Relaxed structures from a DFT study of Ta on Ir's site at the 1/2⟨110⟩ 60° dislocation in Ir (Fm-3m)

They can include metastable forms and reference structures, such as a clean host or a free molecule. Learned potentials proposed many of the starting structures, and made any amorphous part.

The defect in the dipole's cell (Ir629Ta), relaxed in PBEsol with the first 420 atoms held:
630
Lattice="41.2196 0 -0.6772 1.2199 26.5685 0.7014 0 0 8.1259" pbc="T T T"
Ir 24.336 1.26 -0.314
Ir 35.643 3.057 -0.193
Ir 30.854 3.17 -0.224
Ir 26.027 3.374 -0.24
Ir 32.51 5.323 -0.163
Ir 27.737 5.492 -0.171
Ir 22.82 5.698 -0.175
Ir 40.429 3.069 -0.131
Ir 37.247 5.254 -0.142
Ir 34.148 7.5 -0.118
Ir 38.822 7.468 -0.115
Ir 29.502 7.641 -0.119
Ir 24.94 7.872 -0.109
Ir 20.484 8.04 -0.073
Ir 26.536 10.019 -0.053
Ir 16.011 7.983 0.024
Ir 21.998 10.23 -0.01
Ir 23.564 12.403 0.025
Ir 17.475 10.246 0.074
Ir 19.005 12.484 0.07
Ir 15.953 14.682 0.139
Ir 20.551 14.695 0.09
Ir 22.118 16.889 0.12
Ir 12.946 10.178 0.213
Ir 14.444 12.432 0.158
Ir 11.351 14.57 0.23
Ir 23.715 19.074 0.159
Ir 11.497 7.925 0.259
Ir 9.859 12.287 0.304
Ir 23.893 25.694 0.313
Ir 8.376 9.992 0.387
Ir 5.27 12.09 0.448
Ir 6.76 14.384 0.36
Ir 2.274 7.549 0.544
Ir 6.922 7.704 0.468
Ir 3.773 9.811 0.503
Ir 2.463 0.949 0.604
Ir 3.997 3.19 0.607
Ir 0.762 5.301 0.563
Ir 5.506 5.436 0.586
Ir 7.292 1.122 0.678
Ir 8.803 3.365 0.669
Ir 10.305 5.602 0.677
Ir 12.145 1.304 0.775
Ir 17.028 1.386 0.948
Ir 13.699 3.519 0.879
Ir 21.9 1.357 1.022
Ir 18.641 3.585 1.041
Ir 26.766 1.15 1.052
Ir 33.252 3.097 1.143
Ir 28.447 3.265 1.122
Ir 23.597 3.489 1.104
Ir 15.245 5.711 1.092
Ir 38.034 3.048 1.187
Ir 34.88 5.274 1.2
Ir 39.614 5.263 1.228
Ir 30.131 5.398 1.186
Ir 25.317 5.599 1.183
Ir 20.22 5.746 1.175
Ir 36.484 7.469 1.239
Ir 41.159 7.496 1.235
Ir 31.819 7.558 1.235
Ir 27.206 7.746 1.238
Ir 18.258 8.008 1.315
Ir 22.705 7.995 1.259
Ir 24.265 10.141 1.319
Ir 19.733 10.259 1.379
Ir 25.842 12.299 1.363
Ir 21.284 12.469 1.398
Ir 22.851 14.649 1.43
Ir 5.482 23.209 1.39
Ir 6.988 25.452 1.382
Ir 13.752 7.978 1.495
Ir 15.216 10.219 1.49
Ir 16.726 12.467 1.462
Ir 13.652 14.636 1.533
Ir 18.251 14.704 1.465
Ir 15.171 16.891 1.512
Ir 19.802 16.921 1.481
Ir 12.038 19.034 1.535
Ir 16.707 19.131 1.51
Ir 21.382 19.122 1.511
Ir 8.789 21.141 1.481
Ir 13.537 21.285 1.504
Ir 18.272 21.353 1.531
Ir 10.291 23.387 1.456
Ir 15.081 23.522 1.514
Ir 11.82 25.629 1.454
Ir 12.154 12.372 1.579
Ir 9.054 14.484 1.645
Ir 10.546 16.768 1.584
Ir 7.398 18.868 1.626
Ir 23.007 21.306 1.554
Ir 24.653 23.467 1.613
Ir 19.867 23.557 1.579
Ir 16.652 25.742 1.564
Ir 21.483 25.749 1.647
Ir 9.222 7.81 1.74
Ir 10.664 10.097 1.656
Ir 7.565 12.187 1.735
Ir 5.95 16.577 1.71
Ir 26.309 25.604 1.682
Ir 6.079 9.893 1.807
Ir 4.466 14.286 1.794
Ir 0.049 0.886 1.904
Ir 1.602 3.119 1.934
Ir 3.131 5.362 1.928
Ir 4.603 7.618 1.871
Ir 1.461 9.747 1.895
Ir 2.972 12.011 1.86
Ir 4.875 1.031 1.997
Ir 6.399 3.274 1.99
Ir 7.892 5.521 1.958
Ir 9.719 1.218 2.072
Ir 11.224 3.461 2.081
Ir 14.583 1.353 2.225
Ir 19.468 1.397 2.347
Ir 16.165 3.555 2.34
Ir 12.782 5.647 2.277
Ir 24.336 1.26 2.395
Ir 21.138 3.581 2.435
Ir 35.643 3.057 2.515
Ir 30.854 3.17 2.485
Ir 26.027 3.374 2.469
Ir 32.51 5.323 2.546
Ir 27.737 5.492 2.538
Ir 17.706 5.741 2.507
Ir 22.82 5.698 2.534
Ir 40.429 3.069 2.577
Ir 37.247 5.254 2.567
Ir 34.148 7.5 2.59
Ir 38.822 7.468 2.594
Ir 29.502 7.641 2.589
Ir 24.94 7.872 2.6
Ir 20.484 8.04 2.636
Ir 16.011 7.983 2.732
Ir 26.536 10.019 2.656
Ir 21.998 10.23 2.698
Ir 23.564 12.403 2.733
Ir 4.559 25.355 2.693
Ir 17.475 10.246 2.783
Ir 19.005 12.484 2.778
Ir 15.953 14.682 2.848
Ir 20.551 14.695 2.799
Ir 17.486 16.921 2.847
Ir 22.118 16.889 2.828
Ir 6.395 21.055 2.807
Ir 11.166 21.22 2.848
Ir 7.888 23.301 2.78
Ir 12.688 23.464 2.837
Ir 9.407 25.544 2.772
Ir 12.946 10.178 2.922
Ir 14.444 12.432 2.867
Ir 11.351 14.57 2.938
Ir 12.857 16.839 2.896
Ir 9.711 18.96 2.923
Ir 14.371 19.093 2.871
Ir 19.045 19.142 2.863
Ir 23.715 19.074 2.867
Ir 15.905 21.333 2.87
Ir 20.639 21.343 2.898
Ir 17.475 23.554 2.904
Ir 14.233 25.7 2.857
Ir 11.497 7.925 2.968
Ir 9.859 12.287 3.013
Ir 8.244 16.68 2.993
Ir 22.258 23.529 2.953
Ir 23.893 25.694 3.022
Ir 19.07 25.762 2.969
Ir 8.376 9.992 3.096
Ir 6.76 14.384 3.069
Ir 5.106 18.754 3.079
Ir 6.922 7.704 3.177
Ir 3.773 9.811 3.212
Ir 5.27 12.09 3.156
Ir 2.463 0.949 3.312
Ir 3.997 3.19 3.316
Ir 0.762 5.301 3.272
Ir 5.506 5.436 3.295
Ir 2.274 7.549 3.253
Ir 7.292 1.122 3.386
Ir 8.803 3.365 3.377
Ir 10.305 5.602 3.386
Ir 12.145 1.304 3.484
Ir 13.699 3.519 3.587
Ir 17.028 1.386 3.657
Ir 21.9 1.357 3.731
Ir 18.641 3.585 3.749
Ir 26.766 1.15 3.761
Ir 28.447 3.265 3.831
Ir 23.597 3.489 3.813
Ir 15.245 5.711 3.801
Ir 38.034 3.048 3.895
Ir 33.252 3.097 3.852
Ir 34.88 5.274 3.908
Ir 39.614 5.263 3.937
Ir 30.131 5.398 3.894
Ir 25.317 5.599 3.892
Ir 20.22 5.746 3.883
Ir 36.484 7.469 3.947
Ir 41.159 7.496 3.944
Ir 31.819 7.558 3.943
Ir 27.206 7.746 3.947
Ir 18.258 8.008 4.023
Ir 22.705 7.995 3.968
Ir 24.265 10.141 4.028
Ir 19.733 10.259 4.088
Ir 25.842 12.299 4.071
Ir 21.284 12.469 4.106
Ir 22.851 14.649 4.139
Ir 5.482 23.209 4.098
Ir 6.988 25.452 4.091
Ir 13.752 7.978 4.203
Ir 15.216 10.219 4.199
Ir 16.726 12.467 4.17
Ir 13.652 14.636 4.241
Ir 18.251 14.704 4.174
Ir 15.171 16.891 4.221
Ir 19.802 16.921 4.19
Ir 12.038 19.034 4.244
Ir 16.707 19.132 4.218
Ir 21.382 19.122 4.219
Ir 8.789 21.141 4.19
Ir 13.537 21.285 4.213
Ir 18.272 21.353 4.239
Ir 10.291 23.387 4.164
Ir 15.081 23.522 4.222
Ir 11.82 25.629 4.163
Ir 12.154 12.372 4.288
Ir 10.546 16.768 4.292
Ir 7.398 18.868 4.335
Ir 23.007 21.306 4.263
Ir 24.653 23.467 4.322
Ir 19.867 23.557 4.287
Ir 16.652 25.742 4.273
Ir 9.222 7.81 4.449
Ir 10.664 10.097 4.365
Ir 7.565 12.187 4.444
Ir 9.054 14.484 4.353
Ir 5.95 16.577 4.419
Ir 26.309 25.604 4.39
Ir 21.483 25.749 4.355
Ir 6.079 9.893 4.516
Ir 4.466 14.286 4.503
Ir 0.049 0.886 4.613
Ir 1.602 3.119 4.642
Ir 3.131 5.362 4.637
Ir 4.603 7.618 4.579
Ir 1.461 9.747 4.604
Ir 2.972 12.011 4.569
Ir 4.875 1.031 4.705
Ir 6.399 3.274 4.699
Ir 7.892 5.521 4.667
Ir 9.719 1.218 4.78
Ir 11.224 3.461 4.79
Ir 14.583 1.353 4.933
Ir 16.165 3.555 5.048
Ir 12.782 5.647 4.985
Ir 24.336 1.26 5.103
Ir 19.468 1.397 5.056
Ir 21.138 3.581 5.144
Ir 35.643 3.057 5.224
Ir 30.854 3.17 5.194
Ir 26.027 3.374 5.178
Ir 27.737 5.492 5.246
Ir 17.706 5.741 5.216
Ir 22.82 5.698 5.243
Ir 40.429 3.069 5.286
Ir 32.51 5.323 5.254
Ir 37.247 5.254 5.275
Ir 34.148 7.5 5.299
Ir 38.822 7.468 5.302
Ir 29.502 7.641 5.298
Ir 24.94 7.872 5.308
Ir 20.484 8.04 5.344
Ir 16.011 7.983 5.441
Ir 26.536 10.019 5.365
Ir 21.998 10.23 5.407
Ir 23.564 12.403 5.442
Ir 4.559 25.355 5.402
Ir 17.475 10.246 5.492
Ir 19.005 12.484 5.487
Ir 20.551 14.695 5.508
Ir 22.118 16.889 5.537
Ir 6.395 21.055 5.516
Ir 7.888 23.301 5.489
Ir 12.688 23.464 5.546
Ir 9.407 25.544 5.481
Ir 12.946 10.178 5.63
Ir 14.444 12.432 5.576
Ir 11.351 14.57 5.647
Ir 15.953 14.682 5.556
Ir 12.857 16.839 5.605
Ir 17.486 16.921 5.556
Ir 9.711 18.96 5.631
Ir 14.371 19.093 5.58
Ir 19.045 19.142 5.572
Ir 23.715 19.074 5.576
Ir 11.166 21.22 5.557
Ir 15.905 21.333 5.579
Ir 20.639 21.343 5.607
Ir 17.475 23.554 5.613
Ir 14.233 25.7 5.565
Ir 11.497 7.925 5.676
Ir 9.859 12.287 5.722
Ir 8.244 16.68 5.702
Ir 22.258 23.529 5.662
Ir 23.893 25.694 5.73
Ir 19.07 25.762 5.678
Ir 8.376 9.992 5.804
Ir 6.76 14.384 5.778
Ir 5.106 18.754 5.788
Ir 6.922 7.704 5.885
Ir 3.773 9.811 5.921
Ir 5.27 12.09 5.865
Ir 2.463 0.949 6.021
Ir 3.997 3.19 6.024
Ir 0.762 5.301 5.981
Ir 5.506 5.436 6.003
Ir 2.274 7.549 5.961
Ir 7.292 1.122 6.095
Ir 8.803 3.365 6.086
Ir 10.305 5.602 6.094
Ir 12.145 1.304 6.192
Ir 13.699 3.519 6.296
Ir 17.028 1.386 6.366
Ir 21.9 1.357 6.439
Ir 26.766 1.15 6.47
Ir 28.447 3.265 6.539
Ir 23.597 3.489 6.521
Ir 18.641 3.585 6.458
Ir 15.245 5.711 6.509
Ir 38.034 3.048 6.604
Ir 33.252 3.097 6.561
Ir 34.88 5.274 6.617
Ir 39.614 5.263 6.645
Ir 30.131 5.398 6.603
Ir 25.317 5.599 6.6
Ir 20.22 5.746 6.592
Ir 36.484 7.469 6.656
Ir 41.159 7.496 6.652
Ir 31.819 7.558 6.652
Ir 27.206 7.746 6.655
Ir 18.258 8.008 6.732
Ir 22.705 7.995 6.677
Ir 24.265 10.141 6.737
Ir 19.733 10.259 6.796
Ir 25.842 12.299 6.78
Ir 21.284 12.469 6.815
Ir 22.851 14.649 6.848
Ir 5.482 23.209 6.807
Ir 6.988 25.452 6.799
Ir 13.752 7.978 6.912
Ir 15.216 10.219 6.908
Ir 16.726 12.467 6.879
Ir 18.251 14.704 6.882
Ir 15.171 16.891 6.929
Ir 19.802 16.921 6.899
Ir 16.707 19.132 6.927
Ir 21.382 19.122 6.928
Ir 8.789 21.141 6.899
Ir 13.537 21.285 6.922
Ir 18.272 21.353 6.948
Ir 10.291 23.387 6.873
Ir 15.081 23.522 6.931
Ir 11.82 25.629 6.871
Ir 12.154 12.372 6.997
Ir 13.652 14.636 6.95
Ir 10.546 16.768 7.001
Ir 7.398 18.868 7.043
Ir 12.038 19.034 6.952
Ir 23.007 21.306 6.971
Ir 24.653 23.467 7.03
Ir 19.867 23.557 6.996
Ir 16.652 25.742 6.982
Ir 10.664 10.097 7.074
Ir 9.054 14.484 7.062
Ir 5.95 16.577 7.128
Ir 26.309 25.604 7.099
Ir 21.483 25.749 7.064
Ir 9.222 7.81 7.158
Ir 6.079 9.893 7.224
Ir 7.565 12.187 7.153
Ir 4.466 14.286 7.211
Ir 0.049 0.886 7.322
Ir 3.131 5.362 7.346
Ir 4.603 7.618 7.288
Ir 1.461 9.747 7.313
Ir 2.972 12.011 7.277
Ir 4.875 1.031 7.414
Ir 1.602 3.119 7.351
Ir 6.399 3.274 7.407
Ir 7.892 5.521 7.376
Ir 9.719 1.218 7.489
Ir 11.224 3.461 7.498
Ir 14.583 1.353 7.642
Ir 12.782 5.647 7.694
Ir 19.468 1.397 7.765
Ir 16.165 3.555 7.757
Ir 21.138 3.581 7.852
Ir 17.706 5.741 7.925
Ir 4.559 25.355 8.11
Ir 6.395 21.055 8.225
Ir 7.888 23.301 8.198
Ir 9.407 25.544 8.19
Ir 12.857 16.839 8.313
Ir 17.486 16.921 8.265
Ir 9.711 18.96 8.34
Ir 14.371 19.093 8.289
Ir 19.045 19.142 8.28
Ir 11.166 21.22 8.266
Ir 15.905 21.333 8.287
Ir 20.639 21.343 8.316
Ir 12.688 23.464 8.254
Ir 17.475 23.554 8.321
Ir 14.233 25.7 8.274
Ir 8.244 16.68 8.411
Ir 22.258 23.529 8.371
Ir 19.07 25.762 8.387
Ir 5.106 18.754 8.497
Ir 34.022 0.875 -0.26
Ir 29.193 1.037 -0.292
Ir 38.857 0.861 -0.189
Ir 35.734 9.694 -0.084
Ir 40.365 9.703 -0.111
Ir 31.114 9.807 -0.073
Ir 37.291 11.904 -0.062
Ir 38.816 14.143 -0.053
Ir 40.331 16.384 -0.072
Ir 41.803 18.626 -0.055
Ir 32.694 11.978 -0.034
Ir 28.115 12.176 -0.008
Ir 34.264 14.164 0.002
Ir 29.699 14.339 0.034
Ir 35.806 16.382 0.041
Ir 25.142 14.568 0.064
Ir 31.27 16.491 0.081
Ir 26.72 16.736 0.108
Ir 32.825 18.609 0.117
Ir 37.299 18.589 0.095
Ir 28.325 18.897 0.161
Ir 35.334 20.923 0.165
Ir 30.194 21.038 0.213
Ir 25.384 21.241 0.206
Ir 40.252 20.883 0.268
Ir 31.916 23.137 0.294
Ir 27.06 23.378 0.269
Ir 28.736 25.494 0.339
Ir 3.662 16.477 0.445
Ir 36.893 23.054 0.356
Ir 38.486 25.232 0.431
Ir 33.603 25.279 0.37
Ir 2.17 14.211 0.516
Ir 41.789 23.076 0.47
Ir 0.669 11.953 0.553
Ir 31.61 0.941 1.075
Ir 36.438 0.853 1.122
Ir 33.421 9.736 1.276
Ir 38.05 9.682 1.259
Ir 28.819 9.905 1.289
Ir 34.991 11.932 1.309
Ir 39.588 11.919 1.266
Ir 30.4 12.07 1.333
Ir 36.541 14.135 1.332
Ir 41.099 14.163 1.255
Ir 38.069 16.368 1.34
Ir 3.974 20.984 1.345
Ir 2.137 25.28 1.272
Ir 31.97 14.209 1.374
Ir 27.426 14.461 1.405
Ir 33.544 16.395 1.414
Ir 39.543 18.63 1.398
Ir 29.004 16.622 1.45
Ir 24.424 16.827 1.468
Ta 35.035 18.699 1.481
Ir 30.601 18.771 1.506
Ir 26.03 19 1.513
Ir 32.742 20.909 1.563
Ir 37.785 20.869 1.587
Ir 27.775 21.15 1.564
Ir 29.478 23.266 1.632
Ir 39.336 23.05 1.744
Ir 34.382 23.051 1.66
Ir 36.042 25.229 1.748
Ir 31.166 25.378 1.704
Ir 40.919 25.246 1.85
Ir 1.382 16.41 1.886
Ir 2.837 18.653 1.852
Ir 34.023 0.876 2.449
Ir 29.193 1.037 2.416
Ir 1.483 20.937 2.43
Ir 38.856 0.86 2.521
Ir 35.734 9.695 2.623
Ir 40.365 9.703 2.598
Ir 31.113 9.806 2.636
Ir 37.29 11.905 2.642
Ir 40.331 16.384 2.636
Ir 41.804 18.624 2.647
Ir 32.693 11.976 2.678
Ir 28.115 12.175 2.701
Ir 38.816 14.142 2.658
Ir 34.263 14.166 2.711
Ir 29.7 14.34 2.745
Ir 35.805 16.38 2.728
Ir 3.049 23.115 2.667
Ir 25.142 14.569 2.772
Ir 31.271 16.49 2.788
Ir 26.72 16.736 2.816
Ir 37.301 18.583 2.798
Ir 32.82 18.612 2.868
Ir 28.326 18.896 2.862
Ir 30.198 21.038 2.916
Ir 25.384 21.24 2.915
Ir 35.319 20.92 2.97
Ir 40.253 20.885 2.983
Ir 31.917 23.142 2.99
Ir 27.059 23.377 2.978
Ir 28.736 25.494 3.047
Ir 36.886 23.048 3.055
Ir 38.487 25.232 3.141
Ir 33.604 25.28 3.07
Ir 2.17 14.211 3.225
Ir 3.662 16.477 3.154
Ir 41.79 23.075 3.18
Ir 0.67 11.953 3.261
Ir 31.61 0.942 3.783
Ir 36.436 0.851 3.831
Ir 33.421 9.735 3.984
Ir 38.049 9.687 3.97
Ir 28.818 9.902 3.998
Ir 34.99 11.922 4.016
Ir 39.59 11.916 3.973
Ir 30.399 12.067 4.043
Ir 36.544 14.117 4.048
Ir 41.101 14.162 3.962
Ir 2.136 25.279 3.982
Ir 31.981 14.232 4.081
Ir 27.425 14.461 4.114
Ir 33.548 16.402 4.122
Ir 38.068 16.365 4.054
Ir 39.555 18.626 4.112
Ir 3.976 20.984 4.054
Ir 29.001 16.621 4.159
Ir 24.423 16.827 4.177
Ir 35.061 18.578 4.169
Ir 30.577 18.778 4.229
Ir 26.03 18.999 4.223
Ir 32.679 20.933 4.272
Ir 37.793 20.867 4.295
Ir 27.779 21.15 4.271
Ir 29.48 23.269 4.339
Ir 34.343 23.072 4.38
Ir 31.168 25.378 4.411
Ir 39.328 23.051 4.453
Ir 36.038 25.226 4.456
Ir 1.382 16.409 4.594
Ir 2.837 18.653 4.562
Ir 40.916 25.244 4.559
Ir 29.193 1.035 5.125
Ir 1.494 20.938 5.139
Ir 34.022 0.878 5.157
Ir 38.852 0.857 5.229
Ir 35.734 9.691 5.332
Ir 40.366 9.703 5.306
Ir 31.114 9.806 5.345
Ir 40.335 16.376 5.343
Ir 37.289 11.909 5.352
Ir 32.692 11.98 5.385
Ir 28.116 12.178 5.41
Ir 38.823 14.136 5.364
Ir 34.261 14.158 5.421
Ir 41.798 18.628 5.361
Ir 3.053 23.117 5.375
Ir 29.704 14.343 5.453
Ir 25.142 14.569 5.481
Ir 35.812 16.361 5.45
Ir 31.276 16.503 5.498
Ir 26.718 16.737 5.525
Ir 37.286 18.601 5.515
Ir 32.842 18.643 5.554
Ir 28.326 18.897 5.575
Ir 35.23 20.873 5.626
Ir 30.194 21.046 5.628
Ir 25.388 21.242 5.623
Ir 40.252 20.892 5.689
Ir 31.904 23.149 5.705
Ir 27.061 23.379 5.687
Ir 36.84 23.028 5.764
Ir 38.47 25.221 5.849
Ir 33.6 25.283 5.783
Ir 28.735 25.495 5.756
Ir 2.17 14.211 5.933
Ir 3.663 16.475 5.862
Ir 41.796 23.076 5.889
Ir 0.669 11.954 5.97
Ir 31.61 0.942 6.492
Ir 36.435 0.851 6.539
Ir 33.421 9.735 6.693
Ir 38.049 9.687 6.675
Ir 28.818 9.903 6.706
Ir 34.99 11.922 6.727
Ir 39.589 11.916 6.684
Ir 36.544 14.114 6.742
Ir 41.1 14.162 6.674
Ir 2.138 25.28 6.69
Ir 30.399 12.067 6.75
Ir 31.981 14.234 6.794
Ir 27.425 14.46 6.822
Ir 33.548 16.407 6.834
Ir 38.07 16.365 6.753
Ir 39.558 18.621 6.796
Ir 3.973 20.984 6.762
Ir 29 16.62 6.867
Ir 24.423 16.827 6.886
Ir 35.058 18.583 6.905
Ir 30.58 18.774 6.914
Ir 26.03 18.999 6.93
Ir 32.665 20.928 6.983
Ir 37.799 20.869 7.007
Ir 27.778 21.15 6.982
Ir 29.48 23.268 7.049
Ir 34.331 23.073 7.075
Ir 31.168 25.377 7.124
Ir 39.338 23.052 7.159
Ir 36.034 25.223 7.165
Ir 1.382 16.41 7.303
Ir 2.838 18.651 7.266
Ir 40.919 25.246 7.266
Ir 1.493 20.937 7.851
Ir 3.052 23.117 8.085
